Relaxed structures from a DFT study of Mg on Zn's site next to a vacancy of Zn in InGaZnO4 (P2/m); Ga and Zn ordered in rows

They can include metastable forms, forms that only their symmetry keeps from distorting, and reference structures, such as a clean host or a free molecule. Many lattices were held, and may come from another functional. Learned potentials proposed many of the starting structures, and made any amorphous part.

A supercell with the defect (24 Ga, 24 In, 1 Mg, 96 O and 22 Zn atoms, charge -1, net moment 1 μB), relaxed in HSE06:
167
Lattice="-6.6269 -7.6318 8.5523 -6.6422 7.5823 -8.6074 -3.3892 -9.5682 -8.6349" pbc="T T T"
Mg -10.058 -2.001 -17.127
O -9.836 -1.877 -15.051
Ga -8.356 -2.896 -14.729
O -13.366 -5.807 -12.815
O -6.717 -5.779 -12.793
O -8.337 -2.93 -12.791
O -10 -0.052 -12.791
O -9.992 -5.775 -12.685
O -11.64 -2.954 -12.65
O -8.312 2.788 -12.693
In -11.675 -4.812 -11.695
In -8.358 -4.824 -11.661
In -10.03 -1.99 -11.736
In -6.695 -1.96 -11.663
In -8.344 0.89 -11.664
O -11.703 -6.735 -10.701
O -6.71 -3.874 -10.66
O -8.381 -1.03 -10.681
O -8.374 -6.722 -10.556
O -9.982 -3.883 -10.537
Zn -11.675 -6.741 -8.713
Zn -5.042 -6.709 -8.678
Zn -6.691 -3.856 -8.677
Zn -8.347 -1.008 -8.7
Ga -13.354 -9.626 -8.647
Ga -8.357 -6.743 -8.605
Ga -10.009 -3.879 -8.614
Ga -5.037 -0.991 -8.589
Ga -6.693 1.871 -8.592
Ga -6.722 -9.617 -8.509
O -13.389 -7.736 -8.452
O -6.747 -7.693 -8.461
O -8.399 -4.855 -8.398
O -10.055 -1.994 -8.397
O -6.77 3.769 -8.351
O -9.968 -7.66 -8.324
O -11.617 -4.798 -8.307
O -4.983 -4.763 -8.28
O -6.639 -1.914 -8.293
O -8.284 0.931 -8.286
O -13.361 -9.636 -6.501
O -6.845 -9.567 -6.547
O -15.021 -6.763 -6.508
O -8.382 -6.754 -6.459
O -10.032 -3.89 -6.453
O -11.686 -1.031 -6.456
O -9.971 -9.561 -6.371
O -11.599 -6.705 -6.366
O -3.409 -3.85 -6.419
O -5.056 -1.003 -6.442
O -6.701 1.854 -6.44
O -8.363 4.612 -6.352
O -4.953 -6.675 -6.342
O -13.241 -3.833 -6.341
O -6.613 -3.81 -6.33
O -8.26 -0.957 -6.317
O -9.934 1.878 -6.335
O -4.907 4.78 -6.321
Ga -8.341 -10.521 -6.163
Ga -9.981 -7.68 -6.171
Ga -11.632 -4.821 -6.178
Zn -11.67 -10.548 -6.095
Zn -13.325 -7.698 -6.107
Zn -6.65 -7.72 -6.074
Ga -3.348 -7.665 -6.127
Zn -8.325 -4.823 -6.074
Ga -5.003 -4.798 -6.147
Zn -9.984 -1.953 -6.061
Ga -6.65 -1.931 -6.123
Ga -8.302 0.926 -6.13
Zn -3.346 -1.914 -6.03
Zn -4.996 0.928 -6.026
Zn -6.586 3.785 -6.016
O -8.37 -10.547 -4.223
O -10 -7.681 -4.222
O -11.636 -4.834 -4.23
O -5.019 -4.806 -4.2
O -13.295 -1.945 -4.207
O -6.648 -1.94 -4.181
O -8.31 0.929 -4.196
O -9.995 -13.394 -4.093
O -11.645 -10.528 -4.105
O -13.292 -7.673 -4.112
O -6.649 -7.64 -4.089
O -8.303 -4.797 -4.085
O -9.967 -1.937 -4.071
O -11.608 0.916 -4.056
O -3.319 -1.895 -4.05
O -4.973 0.944 -4.05
In -6.654 -9.593 -3.162
In -13.289 -3.878 -3.169
In -11.673 -12.446 -3.117
In -8.362 -12.431 -3.08
In -9.995 -9.581 -3.102
In -11.648 -6.73 -3.103
In -8.324 -6.726 -3.1
In -5.011 -6.707 -3.063
In -9.977 -3.863 -3.091
In -6.66 -3.851 -3.074
In -3.353 -3.842 -3.129
In -8.31 -0.989 -3.085
In -9.958 1.867 -3.055
In -6.642 1.883 -3.051
In -11.637 -0.999 -3.03
In -4.983 -0.972 -3.013
In -1.676 -0.94 -2.989
In -3.331 1.883 -3.009
O -11.706 -14.344 -2.119
O -6.735 -11.49 -2.078
O -8.336 -8.649 -2.114
O -10.002 -5.787 -2.1
O -3.368 -5.729 -2.058
O -11.667 -2.956 -2.096
O -5.002 -2.928 -2.066
O -6.683 -0.035 -2.071
O -8.339 -14.323 -1.975
O -10.015 -11.479 -1.975
O -11.652 -8.625 -1.981
O -13.304 -5.76 -1.982
O -6.667 -5.753 -1.96
O -8.311 -2.902 -1.964
O -1.68 -2.915 -2.013
O -9.936 -0.034 -1.964
O -5.011 -8.589 -1.95
O -3.347 -0.007 -1.918
Zn -6.681 -11.457 -0.113
Zn -8.32 -8.617 -0.13
Zn -9.975 -5.767 -0.112
Zn -3.342 -5.725 -0.074
Zn -11.624 -2.906 -0.107
Zn -4.987 -2.901 -0.077
Ga -1.691 -2.828 -0.135
Zn -6.641 -0.034 -0.077
Ga -8.369 -14.339 -0.027
Ga -10.013 -11.475 -0.037
Ga -5.022 -8.603 -0.023
Ga -6.679 -5.764 -0.017
Ga -8.321 -2.908 -0.021
O -1.729 -1.019 0.065
O -9.968 -15.239 0.187
O -8.401 -12.443 0.176
O -10.047 -9.592 0.159
O -11.706 -6.736 0.156
O -5.059 -6.716 0.189
O -6.712 -3.886 0.181
O -11.545 -0.989 0.209
O -8.353 -1.034 0.177
O -4.968 -0.988 0.245
O -6.62 -9.525 0.302
O -8.274 -6.686 0.277
O -9.918 -3.835 0.28
O -3.216 -3.775 0.375
O -6.701 -5.774 2.15
O -9.902 -5.72 2.248
O -8.341 -2.92 2.15
O -8.255 -8.565 2.25
O -4.95 -2.851 2.258
Zn -8.323 -12.416 2.479
Ga -6.642 -9.532 2.457
Ga -8.294 -6.692 2.477
Ga -9.937 -3.836 2.457
Ga -3.385 -3.836 2.52
Zn -5.005 -6.695 2.572
Zn -6.654 -3.843 2.561
O -8.296 -6.688 4.413
In -6.631 -5.739 5.586
O -6.65 -7.649 6.582
